Relaxed structures: KTaO3/SrHf0.75Ti0.25O3 on KTaO3(001)

Each layer is strained to the substrate's lattice, and an alloy is one ordered cell. In a superlattice, the layers' middles were held while the interfaces relaxed.

Bulk SrHf0.75Ti0.25O3, strained in its (001) plane, started from a⁻a⁻c⁺ tilts (SrHf0.75Ti0.25O3), relaxed in r2SCAN:
{"group": "P-1", "cell": {"a": 5.643, "b": 5.643, "c": 8.172, "alpha": 90.04, "beta": 90.07, "gamma": 90.0}, "sites": [["Hf", "1a", 0, 0, 0], ["Hf", "1b", 0, 0, 0.5], ["Hf", "1e", 0.5, 0.5, 0], ["O", "2i", 0.0097, 0.9477, 0.2511], ["O", "2i", 0.1969, 0.3035, 0.0257], ["O", "2i", 0.2387, 0.2748, 0.4748], ["O", "2i", 0.2747, 0.7608, 0.5261], ["O", "2i", 0.3034, 0.803, 0.9732], ["O", "2i", 0.4927, 0.451, 0.7427], ["Sr", "2i", 0.0185, 0.5016, 0.7425], ["Sr", "2i", 0.4838, 0.0014, 0.2576], ["Ti", "1h", 0.5, 0.5, 0.5]]}

A superlattice of the two layers (10 Hf, 11 K, 72 O, 13 Sr, 11 Ta and 3 Ti atoms), relaxed in r2SCAN:
120
Lattice="5.643 0 0 0 5.643 0 0.0452 -0.0786 48.6142" pbc="T T T"
Ta 5.635 5.637 -0.004
O 0.014 0.018 1.967
O 2.802 2.806 2.029
K 5.642 2.821 2
K 2.822 5.638 1.999
Ta 5.642 0.005 4.006
O 1.409 1.401 4.002
O 4.238 1.407 3.991
Ta 2.818 2.824 3.974
O 1.403 4.233 3.991
O 4.234 4.236 3.981
K 2.822 0 5.987
O 5.64 -0.003 5.983
O 2.823 2.823 5.995
K 5.642 2.823 5.987
Ta 5.643 0 7.98
O 1.411 1.411 7.979
O 4.232 1.411 7.98
Ta 2.821 2.821 7.98
O 1.411 4.232 7.979
O 4.232 4.232 7.98
K 2.822 0 9.975
O 5.644 0 9.975
O 2.821 2.821 9.975
K 5.643 2.821 9.975
Ta 5.643 0 11.97
O 1.411 1.411 11.97
O 4.232 1.411 11.969
Ta 2.821 2.822 11.97
O 1.411 4.232 11.97
O 4.232 4.232 11.969
K 2.821 0 13.965
O 5.642 0 13.965
O 2.822 2.822 13.965
K 5.643 2.822 13.965
Ta 5.643 0.002 15.949
O 1.408 1.411 15.952
O 4.232 1.411 15.956
Ta 2.821 2.823 15.956
O 1.409 4.233 15.954
O 4.232 4.232 15.959
K 2.822 0.003 17.924
O 5.646 0.004 17.943
O 2.811 2.816 17.944
K 5.644 2.824 17.94
Ta 5.648 0.007 19.939
O 4.221 1.404 19.949
O 4.192 4.266 19.942
O 1.439 1.376 19.983
Ta 2.831 2.832 19.956
O 1.409 4.235 19.956
O 5.61 -0.026 21.884
O 2.845 2.837 21.896
Sr 2.82 0.012 21.973
K 5.64 2.83 21.985
Hf 5.65 -0.003 24.015
O 3.913 1.085 23.976
O 1.74 4.548 23.967
O 1.132 1.689 24.058
Hf 2.822 2.814 24.065
O 4.504 3.959 24.213
Sr 2.819 0.003 26.088
O 0.093 0.06 26.071
O 2.756 2.731 26.139
Sr 5.662 2.799 26.136
O 4.004 4.375 27.996
Hf 5.651 -0.016 28.109
O 4.397 1.627 28.111
Ti 2.835 2.813 28.123
O 1.267 3.983 28.121
O 1.644 1.248 28.239
Sr 2.845 -0.033 30.105
Sr 5.636 2.821 30.091
O 2.948 2.896 30.103
O 5.544 5.496 30.15
O 1.098 1.713 32.045
Hf 5.66 -0.03 32.202
O 3.911 1.044 32.207
Hf 2.839 2.791 32.202
O 1.767 4.539 32.197
O 4.58 3.869 32.359
Sr 2.831 -0.022 34.3
O 0.146 0.092 34.262
O 2.723 2.675 34.312
Sr 0.041 2.765 34.321
O 4.038 4.331 36.151
Hf 5.667 -0.042 36.305
O 4.402 1.592 36.299
Ti 2.846 2.779 36.305
O 1.29 3.967 36.311
O 1.654 1.228 36.459
Sr 5.65 2.793 38.289
O 2.969 2.883 38.298
O 5.546 5.467 38.348
Sr 2.861 5.58 38.31
O 1.112 1.687 40.266
Hf 5.673 -0.059 40.406
O 3.925 1.019 40.414
Hf 2.855 2.768 40.402
O 1.783 4.516 40.403
O 4.599 3.839 40.548
Sr 2.848 -0.052 42.505
O 0.135 0.039 42.47
Sr 0.056 2.738 42.518
O 2.757 2.676 42.514
O 4.034 4.323 44.406
Hf 5.682 -0.07 44.511
O 4.436 1.581 44.5
Ti 2.855 2.747 44.5
O 1.279 3.918 44.517
O 1.693 1.17 44.61
O 2.926 2.812 46.47
Sr 5.675 2.75 46.505
Sr 2.871 5.551 46.508
O 5.615 5.509 46.568
O 1.282 1.433 48.395
O 4.161 1.152 48.456
O 4.459 4.031 48.515
O 1.564 4.329 48.45
Hf 2.864 2.742 48.566
